Relaxed structures from a DFT study of the gas-phase oxidative addition Ru(tmm)(CO)2 + NH3 → RuH(NH2)(tmm)(CO)2; tmm: trimethylenemethane

They can include metastable forms and fragments. Learned potentials proposed many of the starting structures.

A free molecule (6 C, 9 H, 1 N, 2 O and 1 Ru atoms, singlet), relaxed in ωB97X-D3(BJ):
19
pbc="F F F"
Ru 0.155 -0.376 0.346
C 0.016 1.788 -0.219
H 0.964 2.332 -0.183
H -0.835 2.215 0.313
C -0.196 0.867 -1.283
C -1.35 0.013 -1.204
H -1.47 -0.756 -1.972
H -2.272 0.427 -0.787
C 1.022 0.162 -1.609
H 0.979 -0.629 -2.363
H 1.972 0.702 -1.554
C 0.748 -2.077 -0.184
O 1.119 -3.109 -0.512
C 1.554 -0.104 1.642
O 2.367 0.104 2.414
H -0.5 -1.701 0.976
N -1.289 0.283 1.742
H -2.059 -0.379 1.745
H -0.925 0.238 2.69

The reactants' complex (6 C, 9 H, 1 N, 2 O and 1 Ru atoms, singlet), relaxed in ωB97X-D3(BJ):
19
pbc="F F F"
Ru -0.064 -0.382 0.32
C -1.037 1.192 -0.881
H -0.791 2.221 -0.594
H -2.086 1.021 -1.141
C -0.032 0.422 -1.56
C 1.308 0.624 -1.083
H 2.108 0.006 -1.503
H 1.606 1.641 -0.802
C -0.383 -0.969 -1.731
H 0.369 -1.642 -2.154
H -1.416 -1.21 -2
C 1.092 -1.813 0.782
O 1.794 -2.7 0.978
C -1.651 -1.149 1.019
O -2.638 -1.627 1.36
N 0.397 0.921 2.042
H 1.308 1.347 1.913
H 0.406 0.434 2.93
H -0.289 1.665 2.104
